Relaxed structures from a DFT study of Ru at the Σ9 (221)[1-10] symmetric tilt grain boundary in fcc Cu

They can include metastable forms and reference structures, such as a clean host or a free molecule. Learned potentials proposed many of the starting structures, and made any amorphous part.

A periodic cell (Cu159Ru), relaxed in r2SCAN with the first 24 atoms held:
160
Lattice="5.0567 7.5851 0 -5.0567 7.5851 0 0 0 24.3459" pbc="T T T"
Cu 0 0.867 0.545
Cu -2.528 8.452 0.545
Cu 0 8.452 0.545
Cu 2.528 8.452 0.545
Cu -1.264 2.915 1.049
Cu 1.264 2.915 1.049
Cu -1.264 10.5 1.049
Cu 1.264 10.5 1.049
Cu -2.529 5.087 1.557
Cu 0 5.087 1.557
Cu 2.529 5.087 1.557
Cu 0 12.672 1.557
Cu -3.793 8.88 22.789
Cu -1.264 8.88 22.789
Cu 1.264 8.88 22.789
Cu 3.793 8.88 22.789
Cu -2.529 6.708 23.297
Cu 0 6.707 23.297
Cu 2.529 6.708 23.297
Cu 0 14.293 23.297
Cu -1.264 4.66 23.801
Cu 1.264 4.66 23.801
Cu -1.264 12.245 23.801
Cu 1.264 12.245 23.801
Cu -3.789 7.139 2.212
Cu -1.261 7.137 2.208
Cu 1.267 7.14 2.213
Cu 3.796 7.14 2.212
Cu 0.007 1.67 2.858
Cu -2.523 9.255 2.852
Cu 0.009 9.255 2.853
Cu 2.536 9.255 2.858
Cu -1.256 3.803 3.382
Cu 1.272 3.804 3.381
Cu -1.256 11.387 3.379
Cu 1.273 11.388 3.382
Cu -2.519 5.892 3.981
Cu 0.008 5.893 3.982
Cu 2.538 5.896 3.98
Cu 0.009 13.48 3.979
Cu -3.78 7.983 4.612
Cu -1.252 7.982 4.598
Cu 1.277 7.983 4.614
Cu 3.805 7.985 4.615
Cu 0.014 2.526 5.189
Cu -2.515 10.107 5.179
Cu 0.016 10.107 5.18
Cu 2.545 10.11 5.189
Cu -1.249 4.63 5.769
Cu 1.279 4.633 5.76
Cu -1.248 12.22 5.755
Cu 1.281 12.218 5.76
Cu -2.505 6.72 6.382
Cu 0.015 6.72 6.383
Cu 2.547 6.722 6.386
Cu 0.02 14.307 6.386
Cu -3.774 8.823 6.976
Cu -1.245 8.817 6.952
Cu 1.286 8.823 6.978
Cu 3.813 8.824 6.979
Cu 0.022 3.367 7.549
Cu -2.51 10.951 7.522
Cu 0.024 10.952 7.523
Cu 2.549 10.951 7.549
Cu -1.24 5.458 8.177
Cu 1.28 5.466 8.159
Cu 1.298 13.05 8.157
Cu -1.24 13.054 8.155
Cu -2.505 7.543 8.775
Cu 0.027 7.545 8.776
Cu 2.556 7.544 8.786
Cu 0.025 15.129 8.785
Cu -1.237 2.097 9.312
Cu 1.292 2.096 9.306
Cu -1.237 9.665 9.255
Cu 1.291 9.682 9.309
Cu -2.494 4.217 9.949
Cu 0.026 4.218 9.949
Cu 2.54 4.226 9.888
Cu 0.047 11.81 9.886
Cu 3.823 6.235 10.63
Cu -3.761 6.269 10.609
Cu -1.234 6.272 10.613
Cu 1.293 6.271 10.61
Cu 0.03 0.842 11.117
Cu -2.488 8.445 11.123
Cu 0.028 8.447 11.128
Cu 2.565 8.428 11.117
Cu -1.23 2.895 11.627
Cu 1.272 2.903 11.623
Cu 1.325 10.493 11.625
Ru -1.231 10.578 11.622
Cu -2.505 6.698 12.716
Cu 0.026 6.696 12.716
Cu 2.554 6.697 12.726
Cu 0.024 14.282 12.726
Cu -1.24 4.653 13.216
Cu 1.299 4.651 13.226
Cu 1.28 12.239 13.229
Cu -1.238 12.279 13.344
Cu 0.024 2.493 13.742
Cu 2.559 10.08 13.743
Cu -2.511 10.074 13.763
Cu 0.04 10.077 13.765
Cu -3.769 8.015 14.4
Cu -1.239 8.021 14.389
Cu 1.29 8.015 14.399
Cu 3.817 8.02 14.394
Cu -2.504 5.902 15.033
Cu 0.021 5.902 15.031
Cu 2.54 5.919 15.067
Cu 0.033 13.506 15.068
Cu -1.242 3.77 15.563
Cu 1.283 3.773 15.575
Cu -1.242 11.352 15.609
Cu 1.289 11.358 15.577
Cu 0.023 1.678 16.168
Cu -2.511 9.259 16.177
Cu 0.023 9.258 16.178
Cu 2.547 9.263 16.167
Cu -3.767 7.174 16.811
Cu -1.246 7.17 16.795
Cu 1.275 7.174 16.81
Cu 3.811 7.178 16.81
Cu -2.509 5.045 17.37
Cu 0.015 5.045 17.369
Cu 2.544 5.048 17.384
Cu 0.019 12.633 17.385
Cu -1.248 2.935 17.95
Cu 1.28 2.936 17.959
Cu -1.248 10.516 17.966
Cu 1.28 10.521 17.959
Cu 0.015 0.851 18.581
Cu -2.512 8.433 18.584
Cu 0.011 8.432 18.585
Cu 2.54 8.436 18.58
Cu -3.778 6.325 19.164
Cu -1.252 6.326 19.159
Cu 1.274 6.325 19.163
Cu 3.805 6.328 19.167
Cu -2.517 4.198 19.73
Cu 0.01 4.199 19.729
Cu 2.539 4.198 19.736
Cu 0.011 11.784 19.737
Cu -1.257 2.107 20.361
Cu 1.273 2.107 20.363
Cu -1.257 9.694 20.369
Cu 1.271 9.692 20.363
Cu 0.008 0.016 20.965
Cu -2.522 7.6 20.966
Cu 0.006 7.6 20.966
Cu 2.535 7.601 20.965
Cu -1.259 5.466 21.488
Cu 1.269 5.466 21.49
Cu -1.258 13.051 21.493
Cu 1.27 13.051 21.49
Cu 0.003 3.349 22.131
Cu -2.527 10.933 22.136
Cu 0.004 10.934 22.135
Cu 2.531 10.934 22.131

A slab (Cu159Ru), relaxed in r2SCAN with the first 24 atoms held:
160
Lattice="5.0567 7.5851 0 -5.0567 7.5851 0 0 0 36.21" pbc="T T F"
Cu -3.795 8.882 16.549
Cu -1.267 8.882 16.549
Cu 1.262 8.882 16.549
Cu 3.79 8.882 16.549
Cu -2.531 6.708 17.066
Cu -0.002 6.707 17.066
Cu 2.526 6.708 17.066
Cu -0.002 14.293 17.066
Cu -1.267 4.665 17.564
Cu 1.262 4.665 17.564
Cu -1.267 12.25 17.564
Cu 1.262 12.25 17.564
Cu -0.002 0.872 18.65
Cu -2.531 8.457 18.65
Cu -0.002 8.457 18.65
Cu 2.526 8.457 18.65
Cu -1.267 2.915 19.148
Cu 1.262 2.915 19.148
Cu -1.267 10.5 19.148
Cu 1.262 10.5 19.148
Cu -2.531 5.089 19.665
Cu -0.002 5.089 19.665
Cu 2.526 5.089 19.665
Cu -0.002 12.674 19.665
Cu -2.525 6.7 6.481
Cu 0.004 6.701 6.481
Cu 2.532 6.701 6.481
Cu 0.003 14.286 6.481
Cu -1.261 4.629 6.991
Cu 1.268 4.629 6.991
Cu -1.261 12.214 6.991
Cu 1.268 12.214 6.991
Cu 0.004 2.544 7.545
Cu -2.525 10.129 7.545
Cu 0.004 10.129 7.544
Cu 2.532 10.129 7.545
Cu -3.789 8.055 8.107
Cu -1.26 8.055 8.107
Cu 1.268 8.055 8.107
Cu 3.796 8.055 8.107
Cu -2.525 5.918 8.774
Cu 0.004 5.918 8.774
Cu 2.532 5.918 8.774
Cu 0.004 13.503 8.774
Cu -1.26 3.784 9.338
Cu 1.267 3.784 9.338
Cu -1.26 11.369 9.338
Cu 1.267 11.369 9.338
Cu 0.004 1.675 9.928
Cu -2.525 9.261 9.927
Cu 0.004 9.261 9.928
Cu 2.532 9.261 9.927
Cu -3.79 7.174 10.537
Cu -1.262 7.174 10.537
Cu 1.267 7.174 10.536
Cu 3.795 7.174 10.536
Cu -2.527 5.054 11.121
Cu 0.002 5.055 11.121
Cu 2.53 5.054 11.121
Cu 0.002 12.64 11.121
Cu -1.263 2.94 11.711
Cu 1.265 2.94 11.711
Cu -1.263 10.525 11.711
Cu 1.266 10.525 11.711
Cu 0.001 0.847 12.33
Cu -2.528 8.433 12.33
Cu 0.001 8.432 12.33
Cu 2.529 8.433 12.329
Cu -3.791 6.329 12.911
Cu -1.263 6.33 12.911
Cu 1.266 6.33 12.911
Cu 3.793 6.329 12.911
Cu -2.528 4.203 13.486
Cu 0.001 4.203 13.486
Cu 2.529 4.203 13.486
Cu 0 11.788 13.486
Cu -1.264 2.108 14.117
Cu 1.264 2.108 14.117
Cu -1.263 9.693 14.117
Cu 1.265 9.694 14.117
Cu -0.001 0.017 14.721
Cu -2.529 7.602 14.721
Cu 0 7.602 14.721
Cu 2.528 7.603 14.721
Cu -1.265 5.47 15.246
Cu 1.264 5.471 15.247
Cu -1.265 13.056 15.247
Cu 1.263 13.055 15.247
Cu -0.001 3.353 15.889
Cu -2.529 10.938 15.888
Cu -0.001 10.938 15.889
Cu 2.528 10.937 15.889
Cu -3.793 7.144 20.327
Cu -1.265 7.145 20.326
Cu 1.263 7.145 20.326
Cu 3.792 7.145 20.326
Cu -0.001 1.677 20.967
Cu -2.53 9.261 20.967
Cu -0.001 9.262 20.967
Cu 2.527 9.264 20.967
Cu -1.265 3.811 21.493
Cu 1.263 3.811 21.489
Cu -1.265 11.395 21.489
Cu 1.263 11.396 21.493
Cu -2.529 5.901 22.1
Cu 0 5.902 22.101
Cu 2.527 5.9 22.094
Cu -0.002 13.487 22.101
Cu -3.794 7.994 22.731
Cu -1.265 7.994 22.731
Cu 1.263 7.998 22.73
Cu 3.791 7.998 22.73
Cu 0.002 2.539 23.3
Cu -2.528 10.122 23.3
Cu -0.001 10.124 23.3
Cu 2.529 10.129 23.307
Cu -1.263 4.644 23.891
Cu 1.262 4.639 23.88
Cu -1.262 12.224 23.88
Cu 1.264 12.228 23.891
Cu -2.528 6.735 24.511
Cu -0.002 6.737 24.51
Cu 2.529 6.726 24.493
Cu 0.002 14.322 24.51
Cu -3.79 8.853 25.093
Cu -1.266 8.854 25.093
Cu 1.261 8.856 25.091
Cu 3.798 8.855 25.092
Cu -0.003 3.382 25.677
Cu -2.529 10.97 25.675
Cu 0.003 10.967 25.678
Cu 2.529 10.973 25.688
Cu -1.269 5.471 26.298
Cu 1.248 5.453 26.287
Cu -1.249 13.039 26.288
Cu 1.269 13.056 26.299
Cu -5.029 7.584 26.889
Cu -2.528 7.587 26.882
Cu -0.028 7.585 26.888
Ru 2.528 7.568 26.928
Cu 1.268 2.143 27.445
Cu -1.268 9.729 27.444
Cu -1.257 2.158 27.464
Cu 1.256 9.744 27.464
Cu -2.529 4.273 28.129
Cu -0.005 4.277 28.118
Cu 2.527 4.276 28.111
Cu 0.004 11.862 28.118
Cu -3.787 6.347 28.691
Cu -1.273 6.348 28.69
Cu 1.243 6.33 28.727
Cu 3.81 6.33 28.728
Cu 0.004 0.858 29.237
Cu -2.529 8.441 29.229
Cu -0.007 8.444 29.237
Cu 2.527 8.466 29.286
Cu 1.263 2.929 29.742
Cu -1.266 10.514 29.741
Cu -1.262 2.942 29.771
Cu 1.26 10.527 29.771

A slab (Cu159Ru), relaxed in r2SCAN with the first 24 atoms held:
160
Lattice="5.0567 7.5851 0 -5.0567 7.5851 0 0 0 36.21" pbc="T T F"
Cu -3.795 8.882 16.549
Cu -1.267 8.882 16.549
Cu 1.262 8.882 16.549
Cu 3.79 8.882 16.549
Cu -2.531 6.708 17.066
Cu -0.002 6.707 17.066
Cu 2.526 6.708 17.066
Cu -0.002 14.293 17.066
Cu -1.267 4.665 17.564
Cu 1.262 4.665 17.564
Cu -1.267 12.25 17.564
Cu 1.262 12.25 17.564
Cu -0.002 0.872 18.65
Cu -2.531 8.457 18.65
Cu -0.002 8.457 18.65
Cu 2.526 8.457 18.65
Cu -1.267 2.915 19.148
Cu 1.262 2.915 19.148
Cu -1.267 10.5 19.148
Cu 1.262 10.5 19.148
Cu -2.531 5.089 19.665
Cu -0.002 5.089 19.665
Cu 2.526 5.089 19.665
Cu -0.002 12.674 19.665
Cu -2.525 6.702 6.481
Cu 0.003 6.702 6.48
Cu 2.531 6.702 6.481
Cu 0.003 14.287 6.48
Cu -1.261 4.631 6.992
Cu 1.267 4.63 6.991
Cu -1.261 12.215 6.991
Cu 1.267 12.216 6.992
Cu 0.003 2.545 7.545
Cu -2.525 10.13 7.544
Cu 0.003 10.13 7.545
Cu 2.532 10.13 7.545
Cu -3.789 8.056 8.107
Cu -1.261 8.056 8.107
Cu 1.268 8.056 8.107
Cu 3.796 8.056 8.107
Cu -2.525 5.919 8.775
Cu 0.003 5.919 8.774
Cu 2.532 5.919 8.774
Cu 0.004 13.504 8.774
Cu -1.261 3.785 9.338
Cu 1.267 3.785 9.338
Cu -1.261 11.37 9.338
Cu 1.267 11.37 9.338
Cu 0.003 1.676 9.928
Cu -2.525 9.262 9.926
Cu 0.003 9.261 9.928
Cu 2.532 9.262 9.927
Cu -3.79 7.175 10.537
Cu -1.262 7.175 10.537
Cu 1.266 7.175 10.536
Cu 3.795 7.175 10.536
Cu -2.527 5.055 11.122
Cu 0.001 5.056 11.121
Cu 2.53 5.055 11.12
Cu 0.001 12.641 11.121
Cu -1.263 2.941 11.711
Cu 1.265 2.941 11.71
Cu -1.263 10.526 11.71
Cu 1.266 10.526 11.711
Cu 0.001 0.849 12.331
Cu -2.528 8.434 12.329
Cu 0.001 8.434 12.33
Cu 2.529 8.433 12.329
Cu -3.791 6.331 12.912
Cu -1.263 6.331 12.912
Cu 1.265 6.33 12.911
Cu 3.794 6.33 12.911
Cu -2.528 4.203 13.487
Cu 0 4.203 13.486
Cu 2.529 4.204 13.486
Cu 0 11.788 13.486
Cu -1.264 2.109 14.117
Cu 1.265 2.109 14.117
Cu -1.264 9.694 14.117
Cu 1.265 9.694 14.117
Cu -0.001 0.018 14.722
Cu -2.529 7.603 14.721
Cu 0 7.603 14.722
Cu 2.528 7.603 14.721
Cu -1.265 5.471 15.246
Cu 1.263 5.471 15.246
Cu -1.265 13.056 15.246
Cu 1.263 13.056 15.246
Cu -0.001 3.353 15.888
Cu -2.529 10.939 15.889
Cu -0.001 10.938 15.889
Cu 2.527 10.938 15.89
Cu -3.793 7.145 20.325
Cu -1.266 7.145 20.325
Cu 1.263 7.145 20.324
Cu 3.792 7.145 20.324
Cu -0.001 1.677 20.968
Cu -2.53 9.265 20.963
Cu -0.002 9.262 20.968
Cu 2.527 9.263 20.968
Cu -1.265 3.809 21.494
Cu 1.262 3.808 21.493
Cu -1.264 11.393 21.493
Cu 1.262 11.394 21.494
Cu -2.53 5.899 22.099
Cu -0.001 5.901 22.095
Cu 2.527 5.9 22.092
Cu 0 13.486 22.096
Cu -3.79 7.997 22.726
Cu -1.268 7.997 22.726
Cu 1.264 7.997 22.728
Cu 3.792 7.997 22.729
Cu 0 2.536 23.307
Cu -2.529 10.124 23.304
Cu 0.001 10.122 23.307
Cu 2.529 10.122 23.305
Cu -1.264 4.639 23.888
Cu 1.262 4.641 23.882
Cu -1.264 12.226 23.882
Cu 1.263 12.224 23.888
Cu -2.528 6.732 24.507
Cu -0.004 6.737 24.498
Cu 2.529 6.737 24.5
Cu 0.005 14.322 24.498
Cu -3.793 8.847 25.092
Cu -1.264 8.847 25.092
Cu 1.264 8.845 25.1
Cu 3.793 8.846 25.1
Cu -0.003 3.383 25.685
Cu -2.528 10.966 25.673
Cu 0.002 10.968 25.685
Cu 2.528 10.965 25.682
Cu -1.265 5.469 26.289
Cu 1.253 5.484 26.272
Cu -1.251 13.068 26.272
Cu 1.267 13.054 26.289
Cu -2.53 7.575 26.88
Cu 0 7.573 26.881
Cu 2.528 7.571 26.89
Cu -0.003 15.158 26.881
Cu -1.268 2.122 27.449
Cu 1.25 2.106 27.445
Cu -1.254 9.692 27.446
Cu 1.264 9.707 27.449
Cu -2.531 4.262 28.101
Cu -0.018 4.27 28.124
Ru 2.526 4.255 28.117
Cu 0.013 11.857 28.125
Cu -3.789 6.345 28.682
Cu -1.274 6.345 28.681
Cu 1.252 6.347 28.707
Cu 3.798 6.347 28.708
Cu -0.004 0.846 29.231
Cu -2.532 8.429 29.234
Cu -0.002 8.431 29.232
Cu 2.525 8.423 29.245
Cu -1.274 2.907 29.743
Cu 1.267 10.492 29.743
Cu 1.245 2.913 29.786
Cu -1.252 10.498 29.787

A slab (Cu159Ru, net moment 0.6 μB), relaxed in r2SCAN with the first 24 atoms held:
160
Lattice="5.0567 7.5851 0 -5.0567 7.5851 0 0 0 36.21" pbc="T T F"
Cu -3.795 8.882 16.549
Cu -1.267 8.882 16.549
Cu 1.262 8.882 16.549
Cu 3.79 8.882 16.549
Cu -2.531 6.708 17.066
Cu -0.002 6.707 17.066
Cu 2.526 6.708 17.066
Cu -0.002 14.293 17.066
Cu -1.267 4.665 17.564
Cu 1.262 4.665 17.564
Cu -1.267 12.25 17.564
Cu 1.262 12.25 17.564
Cu -0.002 0.872 18.65
Cu -2.531 8.457 18.65
Cu -0.002 8.457 18.65
Cu 2.526 8.457 18.65
Cu -1.267 2.915 19.148
Cu 1.262 2.915 19.148
Cu -1.267 10.5 19.148
Cu 1.262 10.5 19.148
Cu -2.531 5.089 19.665
Cu -0.002 5.089 19.665
Cu 2.526 5.089 19.665
Cu -0.002 12.674 19.665
Cu -2.525 6.702 6.481
Cu 0.003 6.702 6.481
Cu 2.531 6.702 6.481
Cu 0.003 14.287 6.481
Cu -1.261 4.631 6.992
Cu 1.267 4.631 6.992
Cu -1.261 12.216 6.992
Cu 1.267 12.216 6.992
Cu 0.004 2.545 7.545
Cu -2.525 10.13 7.545
Cu 0.003 10.13 7.545
Cu 2.532 10.13 7.545
Cu -3.789 8.056 8.107
Cu -1.261 8.056 8.108
Cu 1.268 8.056 8.107
Cu 3.796 8.056 8.108
Cu -2.525 5.919 8.775
Cu 0.004 5.919 8.775
Cu 2.532 5.919 8.775
Cu 0.003 13.504 8.775
Cu -1.261 3.785 9.339
Cu 1.268 3.785 9.338
Cu -1.261 11.37 9.339
Cu 1.267 11.37 9.339
Cu 0.003 1.677 9.927
Cu -2.525 9.262 9.928
Cu 0.003 9.262 9.928
Cu 2.532 9.262 9.928
Cu -3.79 7.175 10.537
Cu -1.262 7.175 10.537
Cu 1.266 7.176 10.537
Cu 3.795 7.175 10.537
Cu -2.527 5.055 11.122
Cu 0.001 5.056 11.121
Cu 2.53 5.056 11.122
Cu 0.001 12.641 11.122
Cu -1.263 2.941 11.711
Cu 1.265 2.942 11.711
Cu -1.263 10.526 11.711
Cu 1.266 10.527 11.711
Cu 0.001 0.849 12.33
Cu -2.528 8.434 12.33
Cu 0.001 8.434 12.331
Cu 2.529 8.434 12.33
Cu -3.791 6.33 12.911
Cu -1.263 6.331 12.911
Cu 1.265 6.33 12.911
Cu 3.793 6.331 12.912
Cu -2.528 4.204 13.487
Cu 0 4.204 13.487
Cu 2.529 4.204 13.486
Cu 0 11.789 13.487
Cu -1.264 2.109 14.117
Cu 1.264 2.109 14.117
Cu -1.264 9.694 14.117
Cu 1.265 9.695 14.117
Cu 0 0.018 14.721
Cu -2.529 7.603 14.721
Cu 0 7.603 14.722
Cu 2.528 7.603 14.721
Cu -1.265 5.472 15.247
Cu 1.264 5.471 15.247
Cu -1.265 13.056 15.247
Cu 1.263 13.056 15.247
Cu -0.001 3.353 15.89
Cu -2.529 10.938 15.889
Cu -0.001 10.938 15.889
Cu 2.528 10.938 15.89
Cu -3.793 7.144 20.326
Cu -1.265 7.146 20.321
Cu 1.264 7.144 20.326
Cu 3.792 7.144 20.326
Cu -0.001 1.675 20.968
Cu -2.53 9.261 20.966
Cu 0 9.261 20.966
Cu 2.528 9.26 20.968
Cu -1.265 3.805 21.493
Cu 1.262 3.807 21.489
Cu -1.265 11.395 21.489
Cu 1.265 11.392 21.49
Cu -2.528 5.899 22.092
Cu -0.001 5.899 22.092
Cu 2.528 5.899 22.097
Cu 0.001 13.484 22.097
Cu -3.792 7.993 22.731
Cu -1.265 7.993 22.728
Cu 1.263 7.993 22.731
Cu 3.792 7.992 22.731
Cu 0 2.532 23.304
Cu -2.529 10.121 23.298
Cu 0 10.122 23.298
Cu 2.528 10.117 23.304
Cu -1.264 4.636 23.879
Cu 1.262 4.638 23.88
Cu -1.264 12.227 23.886
Cu 1.267 12.223 23.88
Cu -2.529 6.727 24.498
Cu 0.002 6.728 24.498
Cu 2.528 6.729 24.507
Cu 0.002 14.315 24.507
Cu -3.793 8.844 25.094
Cu -1.263 8.843 25.087
Cu 1.267 8.843 25.094
Cu 3.793 8.843 25.099
Cu -0.003 3.382 25.674
Cu -2.533 10.967 25.67
Cu 0.007 10.966 25.671
Cu 2.533 10.967 25.674
Cu -1.264 5.467 26.28
Cu 1.266 5.463 26.285
Cu -1.263 13.048 26.293
Cu 1.263 13.049 26.285
Cu -2.538 7.56 26.874
Cu 0.009 7.56 26.875
Cu 2.532 7.568 26.883
Cu -0.004 15.153 26.883
Cu -1.264 2.125 27.44
Cu 1.23 2.12 27.437
Cu 1.298 9.705 27.437
Ru -1.265 9.716 27.525
Cu -2.523 4.271 28.107
Cu -0.006 4.272 28.107
Cu 2.516 4.282 28.125
Cu 0.011 11.868 28.125
Cu -3.796 6.339 28.681
Cu -1.266 6.332 28.677
Cu 1.266 6.339 28.681
Cu 3.792 6.338 28.685
Cu -0.012 0.827 29.237
Cu 2.536 8.412 29.237
Cu -2.554 8.403 29.27
Cu 0.021 8.403 29.27
Cu -1.266 2.911 29.735
Cu 1.24 2.903 29.726
Cu 1.285 10.488 29.727
Cu -1.266 10.523 29.826
